Relaxed structures from a DFT study of vanadium on Mo's site beside an adatom of H in free-standing monolayer 2H-MoSe2

They can include metastable forms and reference structures, such as a clean host or a free molecule. Learned potentials proposed many of the starting structures, and made any amorphous part.

A slab (HMo35Se72V, charge -1, net moment 1 μB), relaxed in HSE06:
109
Lattice="19.6876 0 0 -9.8438 17.05 0 0 0 19" pbc="T T F"
Se 6.556 1.892 7.733
Se 9.844 1.89 7.723
Se 13.131 1.892 7.733
Se 4.917 4.727 7.732
Se 8.201 4.729 7.717
Se 11.487 4.729 7.717
Se 14.771 4.727 7.732
Se -3.275 7.566 7.715
Se 0 7.554 7.731
Se 3.275 7.566 7.715
Se 6.558 7.569 7.705
Se 9.844 7.57 7.701
Se 13.129 7.569 7.706
Se -4.912 10.411 7.698
Se -1.636 10.41 7.707
Se 1.636 10.41 7.707
Se 4.912 10.411 7.698
Se 8.198 10.414 7.691
Se 11.49 10.414 7.691
Se -6.542 13.251 7.688
Se -3.275 13.259 7.708
Se 0 13.257 7.71
Se 3.275 13.259 7.708
Se 6.542 13.251 7.687
Se 9.844 13.263 7.691
Se -8.172 16.096 7.702
Se -4.917 16.11 7.725
Se -1.639 16.101 7.719
Se 1.639 16.101 7.719
Se 4.917 16.11 7.725
Se 8.173 16.097 7.702
Se 3.266 1.908 7.766
Se 16.422 1.908 7.766
Se -1.634 4.706 7.759
Se 1.634 4.707 7.759
Se 0 1.84 7.861
Mo 8.202 8.523 9.346
Mo 11.486 8.523 9.346
Mo -6.552 11.359 9.342
Mo 6.552 11.359 9.342
Mo 9.844 11.36 9.334
Mo -8.177 14.18 9.334
Mo 8.177 14.18 9.334
V 9.845 16.92 9.284
Mo 3.313 0.013 9.389
Mo 16.374 0.014 9.39
Mo 4.928 2.843 9.395
Mo 8.206 2.839 9.372
Mo 11.482 2.839 9.372
Mo 14.76 2.843 9.395
Mo -3.285 5.692 9.382
Mo 0 5.68 9.403
Mo 3.285 5.692 9.382
Mo 6.565 5.684 9.367
Mo 9.844 5.682 9.359
Mo 13.123 5.684 9.367
Mo -4.92 8.524 9.354
Mo -1.641 8.524 9.366
Mo 1.641 8.524 9.366
Mo 4.92 8.524 9.354
Mo -3.277 11.36 9.353
Mo 0 11.361 9.358
Mo 3.276 11.36 9.353
Mo -4.916 14.199 9.357
Mo -1.637 14.202 9.362
Mo 1.637 14.202 9.362
Mo 4.916 14.199 9.357
Mo -3.271 17.04 9.376
Mo 0 17.043 9.371
Mo 3.271 17.04 9.376
Mo 1.673 2.862 9.457
Mo 18.014 2.862 9.457
Se 6.577 1.887 11.029
Se 9.844 1.889 11.02
Se 13.11 1.887 11.029
Se 4.935 4.748 11.03
Se 8.207 4.74 11.015
Se 11.48 4.74 11.015
Se 14.753 4.748 11.03
Se -3.289 7.594 11.017
Se 0 7.593 11.026
Se 3.289 7.594 11.017
Se 6.567 7.586 11.004
Se 9.844 7.584 10.998
Se 13.121 7.586 11.004
Se -4.922 10.419 11
Se -1.641 10.421 11.009
Se 1.641 10.421 11.009
Se 4.922 10.419 11
Se 8.205 10.422 10.988
Se 11.483 10.422 10.988
Se -6.56 13.246 11
Se 6.56 13.246 11
Se -3.28 13.251 11.006
Se 0 13.252 11.011
Se 3.28 13.251 11.006
Se 9.844 13.258 10.974
Se -8.207 16.076 10.979
Se -4.908 16.083 11.025
Se -1.635 16.089 11.021
Se 1.635 16.089 11.021
Se 4.908 16.083 11.026
Se 8.208 16.076 10.978
Se 3.316 1.88 11.064
Se 16.372 1.88 11.064
Se -1.67 4.787 11.065
Se 1.67 4.787 11.065
H 0.002 0.688 11.293
Se 0 2.189 11.313

A slab (HMo35Se72V, charge -2), relaxed in HSE06:
109
Lattice="19.6876 0 0 -9.8438 17.05 0 0 0 19" pbc="T T F"
Se 8.194 10.407 7.641
Se 11.493 10.407 7.641
Se -6.538 13.243 7.63
Se 6.538 13.244 7.63
Se 9.844 13.251 7.627
Se -8.168 16.08 7.629
Se 8.17 16.081 7.631
Se 3.243 1.916 7.735
Se 6.544 1.893 7.692
Se 9.844 1.89 7.682
Se 13.144 1.893 7.693
Se 16.444 1.916 7.735
Se -1.625 4.721 7.721
Se 1.625 4.721 7.721
Se 4.905 4.724 7.696
Se 8.196 4.725 7.677
Se 11.492 4.725 7.677
Se 14.783 4.725 7.696
Se -3.271 7.571 7.673
Se 0 7.564 7.692
Se 3.272 7.571 7.673
Se 6.553 7.564 7.663
Se 9.844 7.565 7.657
Se 13.134 7.564 7.663
Se -4.909 10.41 7.651
Se -1.635 10.415 7.662
Se 1.635 10.415 7.662
Se 4.909 10.41 7.651
Se -3.271 13.26 7.657
Se 0 13.261 7.663
Se 3.272 13.26 7.657
Se -4.919 16.109 7.668
Se -1.64 16.104 7.673
Se 1.641 16.104 7.673
Se 4.92 16.11 7.669
Se 0 1.851 7.846
V 9.847 16.885 9.177
Mo 8.201 2.836 9.33
Mo 11.486 2.836 9.33
Mo -3.277 5.704 9.344
Mo 3.277 5.704 9.344
Mo 6.559 5.682 9.325
Mo 9.844 5.678 9.316
Mo 13.128 5.682 9.325
Mo -4.918 8.527 9.31
Mo -1.641 8.535 9.325
Mo 1.641 8.535 9.325
Mo 4.918 8.527 9.31
Mo 8.2 8.519 9.3
Mo 11.488 8.519 9.299
Mo -6.55 11.358 9.291
Mo -3.276 11.364 9.305
Mo 0 11.368 9.312
Mo 3.276 11.365 9.305
Mo 6.551 11.358 9.291
Mo 9.844 11.354 9.278
Mo -8.177 14.171 9.27
Mo -4.914 14.198 9.302
Mo -1.637 14.204 9.314
Mo 1.637 14.204 9.314
Mo 4.915 14.198 9.302
Mo 8.177 14.171 9.27
Mo -6.545 17.038 9.326
Mo -3.276 17.037 9.329
Mo 0 17.042 9.326
Mo 3.277 17.037 9.329
Mo 6.545 17.04 9.326
Mo 4.917 2.842 9.356
Mo 14.77 2.842 9.357
Mo -1.653 2.904 9.438
Mo 1.652 2.904 9.438
Mo 0 5.7 9.372
Se 8.205 10.423 10.936
Se 11.483 10.423 10.936
Se -6.563 13.251 10.945
Se 6.564 13.251 10.945
Se 9.844 13.256 10.91
Se -8.242 16.081 10.907
Se 8.244 16.082 10.906
Se 3.296 1.864 11.014
Se 6.568 1.881 10.985
Se 9.844 1.887 10.976
Se 13.12 1.881 10.985
Se 16.391 1.865 11.014
Se 4.926 4.746 10.99
Se 8.204 4.736 10.971
Se 11.483 4.736 10.971
Se 14.761 4.747 10.99
Se -1.666 4.815 11.045
Se 1.666 4.815 11.045
Se -3.288 7.606 10.978
Se 0 7.613 10.989
Se 3.288 7.606 10.978
Se 6.565 7.586 10.959
Se 9.844 7.583 10.952
Se 13.123 7.586 10.959
Se -4.923 10.425 10.952
Se -1.642 10.432 10.965
Se 1.642 10.432 10.965
Se 4.923 10.425 10.952
Se -3.283 13.256 10.956
Se 0 13.259 10.964
Se 3.284 13.256 10.956
Se -4.924 16.08 10.969
Se -1.638 16.09 10.975
Se 1.639 16.09 10.975
Se 4.924 16.08 10.969
H 0.002 0.795 11.161
Se -0.001 2.279 11.373

A slab (HMo35Se72V, charge +2, net moment 2 μB), relaxed in rev-vdW-DF2:
109
Lattice="19.8217 0 0 -9.9108 17.1661 0 0 0 19" pbc="T T F"
Se 0.01 1.882 7.201
Se 3.31 1.911 7.169
Se 6.61 1.908 7.167
Se 9.91 1.907 7.167
Se 13.21 1.907 7.179
Se 16.509 1.916 7.173
Se -1.651 4.763 7.17
Se 1.654 4.767 7.168
Se 4.958 4.77 7.167
Se 8.258 4.768 7.165
Se 11.56 4.768 7.167
Se 14.862 4.77 7.169
Se -3.303 7.628 7.166
Se 0.002 7.628 7.167
Se 3.303 7.629 7.165
Se 6.606 7.629 7.167
Se 9.91 7.627 7.167
Se 13.213 7.629 7.163
Se -4.956 10.491 7.166
Se -1.651 10.491 7.164
Se 1.654 10.492 7.169
Se 4.956 10.487 7.172
Se 8.256 10.487 7.179
Se 11.562 10.486 7.169
Se 6.604 13.342 7.168
Se 9.914 13.339 7.173
Se -6.611 13.355 7.17
Se -3.304 13.354 7.167
Se 0.002 13.352 7.169
Se 3.31 13.355 7.183
Se -8.276 16.234 7.202
Se -4.956 16.215 7.168
Se -1.652 16.212 7.165
Se 1.649 16.214 7.172
Se 4.945 16.214 7.168
Se 8.3 16.236 7.297
Mo 6.612 0 8.843
Mo 9.905 0 8.845
Mo 4.959 2.863 8.844
Mo 8.261 2.863 8.843
Mo 11.556 2.863 8.846
Mo 0.001 5.72 8.844
Mo 3.306 5.726 8.843
Mo 6.61 5.723 8.843
Mo 9.908 5.72 8.842
Mo 13.212 5.726 8.842
Mo 16.516 5.721 8.844
Mo -1.651 8.584 8.841
Mo 1.653 8.583 8.843
Mo 4.953 8.578 8.845
Mo 8.257 8.576 8.846
Mo 11.565 8.579 8.842
Mo 14.863 8.581 8.84
Mo -3.302 11.444 8.841
Mo -0.001 11.444 8.843
Mo 3.305 11.439 8.849
Mo 13.213 11.443 8.844
Mo -4.957 14.307 8.844
Mo -1.651 14.306 8.843
Mo 1.648 14.309 8.849
Mo 3.318 0.009 8.851
Mo 16.431 0.043 8.869
V 0.099 0.057 8.869
Mo 1.667 2.869 8.851
Mo 14.862 2.871 8.853
Mo 18.163 2.864 8.854
Mo 6.599 11.442 8.855
Mo 9.918 11.436 8.853
Mo 8.253 14.208 8.869
Mo 4.969 14.313 8.858
Mo 11.562 14.298 8.854
Mo 3.297 17.16 8.855
Se 8.304 16.238 10.34
Se 0.019 1.908 10.514
Se 3.318 1.916 10.528
Se 6.612 1.908 10.518
Se 9.906 1.908 10.521
Se 13.202 1.914 10.523
Se 16.503 1.941 10.542
Se -1.651 4.775 10.524
Se 1.657 4.777 10.523
Se 4.959 4.772 10.518
Se 8.259 4.768 10.519
Se 11.559 4.772 10.519
Se 14.859 4.782 10.523
Se -3.304 7.632 10.516
Se 0 7.63 10.517
Se 3.301 7.628 10.521
Se 6.605 7.625 10.521
Se 9.912 7.625 10.519
Se 13.215 7.63 10.519
Se -4.953 10.489 10.516
Se -1.653 10.49 10.518
Se 1.649 10.489 10.521
Se 4.949 10.478 10.526
Se 8.258 10.476 10.523
Se 11.571 10.478 10.523
Se -6.601 13.348 10.524
Se -0.003 13.349 10.521
Se 3.3 13.349 10.521
Se 9.933 13.322 10.542
Se -3.303 13.351 10.517
Se -8.249 16.228 10.514
Se -4.946 16.212 10.523
Se -1.654 16.211 10.521
Se 1.637 16.213 10.526
Se 6.589 13.325 10.551
Se 4.923 16.21 10.551
H 8.222 16.191 11.837

A slab (HMo35Se72V, charge +1, net moment 1 μB), relaxed in rev-vdW-DF2:
109
Lattice="19.8217 0 0 -9.9108 17.1661 0 0 0 19" pbc="T T F"
Se 0.01 1.883 7.206
Se 3.312 1.912 7.173
Se 6.61 1.907 7.17
Se 9.909 1.909 7.17
Se 13.214 1.909 7.183
Se 16.51 1.916 7.177
Se -1.649 4.765 7.176
Se 1.655 4.765 7.174
Se 4.956 4.771 7.17
Se 8.261 4.77 7.168
Se 11.562 4.768 7.171
Se 14.862 4.773 7.173
Se -3.302 7.627 7.172
Se 0 7.629 7.171
Se 3.305 7.631 7.168
Se 6.608 7.627 7.171
Se 9.91 7.629 7.171
Se 13.216 7.631 7.17
Se -4.957 10.493 7.171
Se -1.65 10.492 7.169
Se 1.654 10.49 7.171
Se 4.955 10.487 7.173
Se 8.26 10.489 7.183
Se 11.565 10.485 7.174
Se 6.605 13.34 7.171
Se 9.914 13.338 7.177
Se -6.611 13.357 7.178
Se -3.304 13.352 7.17
Se 0.001 13.353 7.171
Se 3.312 13.356 7.184
Se -8.276 16.233 7.204
Se -4.957 16.216 7.174
Se -1.65 16.213 7.168
Se 1.649 16.213 7.173
Se 4.944 16.215 7.17
Se 8.304 16.238 7.298
Mo 6.613 0 8.845
Mo 9.909 0.002 8.845
Mo 4.963 2.864 8.846
Mo 8.259 2.865 8.844
Mo 11.557 2.862 8.847
Mo 0.003 5.723 8.848
Mo 3.306 5.729 8.845
Mo 6.61 5.72 8.844
Mo 9.911 5.722 8.844
Mo 13.212 5.726 8.846
Mo 16.516 5.72 8.848
Mo -4.954 8.584 8.845
Mo -1.651 8.585 8.844
Mo 1.653 8.581 8.844
Mo 4.956 8.581 8.845
Mo 8.258 8.577 8.848
Mo 11.564 8.578 8.846
Mo -3.302 11.444 8.844
Mo 0.002 11.445 8.844
Mo 3.305 11.44 8.848
Mo 13.213 11.443 8.848
Mo -4.952 14.307 8.847
Mo -1.653 14.307 8.844
Mo 1.649 14.308 8.848
Mo 3.313 0.011 8.854
Mo 16.432 0.04 8.868
V 0.102 0.055 8.869
Mo 1.668 2.865 8.854
Mo 14.866 2.875 8.855
Mo 18.164 2.865 8.857
Mo 6.597 11.439 8.855
Mo 9.923 11.436 8.856
Mo 8.254 14.211 8.868
Mo 4.971 14.314 8.857
Mo 11.558 14.3 8.858
Mo 3.296 17.161 8.855
Se 8.306 16.239 10.334
Se 0.017 1.907 10.515
Se 3.321 1.917 10.529
Se 6.613 1.907 10.519
Se 9.905 1.909 10.52
Se 13.204 1.914 10.522
Se 16.503 1.937 10.542
Se -1.648 4.776 10.525
Se 1.658 4.775 10.523
Se 4.958 4.773 10.519
Se 8.261 4.77 10.519
Se 11.56 4.77 10.52
Se 14.859 4.783 10.525
Se -3.302 7.631 10.518
Se 0 7.632 10.519
Se 3.304 7.631 10.521
Se 6.606 7.624 10.52
Se 9.911 7.626 10.52
Se 13.217 7.631 10.52
Se -4.953 10.491 10.519
Se -1.65 10.492 10.518
Se 1.65 10.488 10.519
Se 4.947 10.479 10.525
Se 8.259 10.478 10.522
Se 11.572 10.477 10.525
Se -3.301 13.35 10.519
Se 6.59 13.324 10.548
Se 9.93 13.322 10.544
Se -6.601 13.352 10.524
Se -0.003 13.351 10.519
Se 3.303 13.351 10.518
Se -8.25 16.228 10.518
Se -4.947 16.215 10.523
Se -1.651 16.212 10.52
Se 1.638 16.211 10.525
Se 4.923 16.21 10.549
H 8.216 16.189 11.832

A slab (HMo35Se72V), relaxed in rev-vdW-DF2:
109
Lattice="19.8217 0 0 -9.9108 17.1661 0 0 0 19" pbc="T T F"
Se 3.297 1.906 7.794
Se 6.603 1.909 7.772
Se 9.911 1.908 7.762
Se 13.219 1.909 7.771
Se 16.525 1.906 7.794
Se -1.65 4.755 7.783
Se 1.65 4.755 7.783
Se 4.953 4.765 7.772
Se 8.258 4.768 7.762
Se 11.563 4.769 7.762
Se 14.868 4.765 7.772
Se -3.303 7.626 7.763
Se 0 7.62 7.77
Se 3.303 7.626 7.763
Se 6.607 7.629 7.76
Se 9.911 7.631 7.759
Se 13.215 7.629 7.76
Se -4.957 10.492 7.76
Se -1.652 10.489 7.76
Se 1.652 10.489 7.76
Se 4.957 10.492 7.76
Se 8.26 10.494 7.765
Se 11.561 10.494 7.765
Se -6.614 13.36 7.772
Se -3.308 13.355 7.765
Se 0 13.353 7.76
Se 3.308 13.355 7.765
Se 6.614 13.36 7.772
Se 9.911 13.359 7.782
Se -4.965 16.218 7.777
Se -1.654 16.214 7.763
Se 1.654 16.214 7.763
Se 4.965 16.218 7.777
Se 8.301 16.24 7.85
Se 0 1.865 7.864
Se -8.301 16.24 7.85
Mo 6.611 -0.001 9.443
Mo 9.911 0 9.435
Mo 13.211 -0.001 9.442
Mo 8.261 2.863 9.437
Mo 11.561 2.863 9.436
Mo -3.306 5.728 9.445
Mo 3.306 5.728 9.445
Mo 6.609 5.724 9.436
Mo 9.911 5.724 9.433
Mo 13.213 5.724 9.436
Mo -4.956 8.585 9.433
Mo -1.653 8.584 9.435
Mo 1.653 8.584 9.435
Mo 4.956 8.585 9.433
Mo 8.259 8.583 9.433
Mo 11.563 8.583 9.433
Mo -6.604 11.443 9.438
Mo -3.303 11.443 9.433
Mo 0 11.444 9.431
Mo 3.303 11.443 9.433
Mo 6.604 11.443 9.437
Mo 9.911 11.441 9.444
Mo -4.955 14.305 9.445
Mo -1.651 14.305 9.434
Mo 1.651 14.305 9.434
Mo 4.955 14.305 9.444
V 0 0.005 9.515
Mo 3.32 0.007 9.47
Mo 16.502 0.007 9.47
Mo 1.673 2.875 9.481
Mo 4.959 2.864 9.454
Mo 14.863 2.864 9.453
Mo 18.15 2.875 9.481
Mo 0 5.721 9.452
Mo 8.257 14.287 9.463
Mo 11.565 14.287 9.464
Se 3.328 1.913 11.146
Se 6.619 1.908 11.115
Se 9.911 1.907 11.108
Se 13.203 1.908 11.115
Se 16.494 1.913 11.145
Se -1.665 4.799 11.135
Se 1.665 4.799 11.135
Se 4.963 4.778 11.116
Se 8.262 4.771 11.107
Se 11.56 4.771 11.107
Se 14.858 4.778 11.116
Se -3.307 7.639 11.11
Se 0 7.639 11.112
Se 3.307 7.64 11.11
Se 6.608 7.633 11.106
Se 9.911 7.63 11.105
Se 13.213 7.632 11.106
Se -4.953 10.489 11.107
Se -1.651 10.493 11.106
Se 1.651 10.493 11.105
Se 4.953 10.489 11.107
Se 8.256 10.485 11.109
Se 11.566 10.485 11.109
Se -6.594 13.336 11.123
Se -3.298 13.348 11.109
Se 0 13.35 11.105
Se 3.298 13.348 11.108
Se 6.595 13.336 11.123
Se 9.911 13.332 11.133
Se -8.215 16.18 11.128
Se -4.935 16.206 11.127
Se -1.646 16.21 11.11
Se 1.646 16.21 11.109
Se 4.935 16.206 11.127
Se 8.216 16.181 11.128
H 0.003 0.286 11.241
Se 0 2.031 11.183

A slab (HMo35Se72V, charge -1, net moment 1 μB), relaxed in rev-vdW-DF2:
109
Lattice="19.8217 0 0 -9.9108 17.1661 0 0 0 19" pbc="T T F"
Se 3.28 1.92 7.744
Se 6.595 1.906 7.712
Se 9.911 1.905 7.702
Se 13.226 1.906 7.712
Se 16.541 1.92 7.744
Se -1.642 4.75 7.734
Se 1.642 4.75 7.734
Se 4.946 4.761 7.712
Se 8.255 4.763 7.697
Se 11.567 4.763 7.697
Se 14.876 4.761 7.713
Se -3.298 7.622 7.696
Se 0 7.617 7.71
Se 3.298 7.622 7.696
Se 6.602 7.623 7.687
Se 9.911 7.624 7.684
Se 13.219 7.623 7.687
Se -4.948 10.487 7.681
Se -1.649 10.487 7.688
Se 1.648 10.487 7.688
Se 4.948 10.487 7.681
Se 8.255 10.487 7.675
Se 11.567 10.487 7.675
Se -6.595 13.347 7.674
Se 6.595 13.347 7.674
Se -3.3 13.354 7.688
Se 0 13.352 7.69
Se 3.3 13.354 7.688
Se 9.911 13.353 7.677
Se -8.259 16.214 7.706
Se -4.961 16.222 7.705
Se -1.653 16.214 7.697
Se 1.653 16.214 7.697
Se 4.961 16.222 7.705
Se 8.259 16.214 7.706
Se 0 1.857 7.849
Mo -6.6 11.439 9.349
Mo 6.6 11.439 9.349
Mo 9.911 11.437 9.344
Mo -8.241 14.28 9.349
Mo 8.241 14.28 9.348
V 9.911 17.061 9.324
Mo 3.317 0.006 9.392
Mo 16.505 0.006 9.392
Mo 4.955 2.863 9.396
Mo 8.259 2.859 9.373
Mo 11.563 2.859 9.373
Mo 14.867 2.863 9.396
Mo -3.303 5.733 9.384
Mo 0 5.728 9.403
Mo 3.303 5.733 9.384
Mo 6.607 5.724 9.369
Mo 9.911 5.721 9.362
Mo 13.215 5.724 9.369
Mo -4.954 8.585 9.358
Mo -1.652 8.588 9.369
Mo 1.652 8.588 9.369
Mo 4.954 8.585 9.358
Mo 8.257 8.582 9.352
Mo 11.565 8.582 9.352
Mo -3.3 11.443 9.357
Mo 0 11.444 9.36
Mo 3.3 11.443 9.357
Mo -4.952 14.299 9.361
Mo -1.65 14.303 9.364
Mo 1.65 14.303 9.364
Mo 4.952 14.299 9.361
Mo -3.299 17.158 9.377
Mo 0 17.161 9.371
Mo 3.299 17.158 9.377
Mo 1.676 2.896 9.455
Mo 18.145 2.895 9.455
Se 9.911 1.904 11.043
Se 8.261 4.772 11.039
Se 11.56 4.772 11.039
Se -3.31 7.649 11.044
Se 3.31 7.649 11.044
Se 6.61 7.638 11.031
Se 9.911 7.635 11.025
Se 13.212 7.638 11.031
Se -4.956 10.493 11.027
Se -1.653 10.498 11.035
Se 1.653 10.498 11.035
Se 4.956 10.493 11.027
Se 8.26 10.492 11.019
Se 11.562 10.492 11.019
Se -6.604 13.339 11.03
Se -3.303 13.346 11.032
Se 0 13.349 11.035
Se 3.303 13.346 11.032
Se 6.604 13.339 11.03
Se 9.911 13.342 11.013
Se -8.266 16.185 11.014
Se -4.948 16.197 11.049
Se -1.648 16.203 11.045
Se 1.648 16.203 11.045
Se 4.948 16.197 11.049
Se 8.266 16.185 11.014
Se 3.327 1.896 11.086
Se 6.617 1.901 11.052
Se 13.205 1.901 11.052
Se 16.494 1.896 11.086
Se -1.673 4.825 11.094
Se 1.673 4.826 11.094
Se 4.964 4.78 11.054
Se 14.858 4.78 11.054
Se 0 7.653 11.052
H 0.002 0.667 11.159
Se 0 2.214 11.326

A slab (HMo35Se72V, charge -2), relaxed in rev-vdW-DF2:
109
Lattice="19.8217 0 0 -9.9108 17.1661 0 0 0 19" pbc="T T F"
Se 3.294 1.903 7.242
Se 6.599 1.899 7.24
Se 9.911 1.9 7.235
Se 13.223 1.899 7.24
Se 16.527 1.903 7.242
Se -1.645 4.763 7.237
Se 1.645 4.763 7.237
Se 4.946 4.766 7.234
Se 8.253 4.763 7.226
Se 11.568 4.763 7.226
Se 14.876 4.766 7.234
Se -3.296 7.631 7.233
Se 0 7.63 7.239
Se 3.296 7.631 7.233
Se 6.594 7.625 7.219
Se 9.911 7.628 7.213
Se 13.227 7.625 7.219
Se -4.954 10.5 7.235
Se -1.65 10.493 7.241
Se 1.65 10.493 7.241
Se 4.954 10.501 7.235
Se 8.236 10.482 7.189
Se 11.586 10.482 7.188
Se 0 13.35 7.245
Se -4.969 16.205 7.245
Se -1.657 16.206 7.243
Se 1.656 16.206 7.243
Se 4.969 16.205 7.245
Se 0 1.858 7.285
Se -6.636 13.371 7.267
Se -3.318 13.352 7.252
Se 3.318 13.352 7.252
Se 6.636 13.371 7.267
Se 9.911 13.376 7.251
Se -8.304 16.213 7.313
Se 8.303 16.213 7.312
Mo 9.912 11.419 8.803
V 0 0.012 8.945
Mo 3.317 0.012 8.92
Mo 16.505 0.012 8.92
Mo -1.657 2.871 8.918
Mo 1.657 2.872 8.918
Mo 4.951 2.864 8.909
Mo 8.257 2.859 8.903
Mo 11.564 2.859 8.903
Mo 14.871 2.864 8.909
Mo -3.297 5.726 8.906
Mo 0 5.725 8.911
Mo 3.297 5.726 8.906
Mo 6.603 5.724 8.897
Mo 9.911 5.72 8.889
Mo 13.219 5.724 8.897
Mo -4.952 8.584 8.899
Mo -1.65 8.585 8.91
Mo 1.65 8.585 8.91
Mo 4.952 8.584 8.899
Mo 8.251 8.584 8.876
Mo 11.571 8.584 8.876
Mo -3.301 11.438 8.914
Mo 0 11.441 8.915
Mo 3.301 11.438 8.914
Mo 6.616 11.436 8.902
Mo 13.205 11.436 8.902
Mo -4.963 14.311 8.928
Mo -1.653 14.301 8.916
Mo 1.653 14.301 8.916
Mo 4.963 14.311 8.928
Mo -3.308 17.158 8.914
Mo 0 17.161 8.911
Mo 3.308 17.158 8.914
Mo 8.301 14.291 8.983
Mo 11.52 14.291 8.983
Se 9.911 7.639 10.545
Se 8.296 10.508 10.546
Se 11.526 10.508 10.546
Se 0 1.884 10.569
Se 3.303 1.917 10.592
Se 6.605 1.909 10.577
Se 9.911 1.91 10.575
Se 13.216 1.909 10.577
Se 16.519 1.917 10.592
Se -1.649 4.773 10.586
Se 1.649 4.773 10.587
Se 4.955 4.775 10.574
Se 8.26 4.774 10.566
Se 11.561 4.774 10.566
Se 14.867 4.775 10.574
Se -3.306 7.632 10.577
Se 0 7.631 10.582
Se 3.306 7.632 10.577
Se 6.614 7.638 10.565
Se 13.208 7.638 10.565
Se -4.967 10.487 10.575
Se -1.651 10.486 10.588
Se 1.651 10.486 10.588
Se 4.967 10.487 10.575
Se -6.605 13.334 10.604
Se -3.307 13.346 10.587
Se 0 13.349 10.586
Se 3.306 13.346 10.587
Se 6.604 13.334 10.604
Se -4.961 16.216 10.599
Se -1.653 16.21 10.584
Se 1.653 16.21 10.584
Se 4.961 16.216 10.599
Se -8.284 16.253 10.585
Se 8.284 16.253 10.585
Se 9.911 13.488 10.818
H 9.909 14.785 11.812
